Relaxed structures: Pnna SnWO4(010) on R-3c RhF3(01-12)

1 cell of SnWO4(010) on 1 of RhF3(01-12), with [001] along [2-1-10]; the film is strained by −2.9% and −4.6% in the plane and +1.8% along its normal. The learned potential PET-MAD placed the film on the substrate, for up to three pairs of terminations. DFT then relaxed up to 6 Å on each side of the interface, with the rest of the substrate held and the rest of the film rigid, and the same atoms of each slab alone.

The strained slab of Pnna SnWO4(010) alone (32 O, 8 Sn and 8 W atoms), relaxed in r2SCAN+rVV10:
48
Lattice="4.8371 0 0 0 5.3081 0 0 0 36" pbc="T T F"
Sn 1.692 1.764 6.547
O 3.393 1.032 7.435
O 2.271 3.58 7.409
O 0.807 1.905 8.535
O 0.131 4.644 8.59
W 1.596 3.76 9.112
W 4.058 1.072 9.155
O 3.186 2.544 9.703
O 2.584 5.179 9.701
O 0.91 3.274 10.822
O 4.806 0.657 10.867
Sn 1.583 1.469 12.054
Sn 4.15 4.125 12.053
O 0.006 2.228 13.347
O 0.889 4.878 13.348
O 2.978 0.628 14.464
O 2.765 3.285 14.465
W 4.11 1.883 15.039
W 1.629 4.537 15.037
O 0.682 0.927 15.655
O 0.215 3.589 15.654
O 3.325 2.091 16.778
O 2.418 4.757 16.776
Sn 1.737 1.284 17.991
Sn 3.997 3.942 17.991
O 3.31 0.533 19.289
O 2.432 3.185 19.29
O 0.359 2.11 20.392
O 0.537 4.758 20.383
W 4.05 0.869 20.979
W 1.687 3.523 20.978
O 2.665 1.846 21.612
O 3.083 4.493 21.606
O 0.003 0.647 22.719
O 0.891 3.306 22.715
Sn 1.583 1.469 23.928
Sn 4.15 4.125 23.926
O 0.944 4.896 25.127
O 4.81 2.285 25.162
O 3.167 0.369 26.29
O 2.56 3.02 26.28
W 1.662 4.463 26.835
W 4.147 1.77 26.869
O 0.807 0.942 27.375
O 0.082 3.67 27.459
O 2.359 4.525 28.54
O 3.477 1.964 28.573
Sn 4.036 3.778 29.464
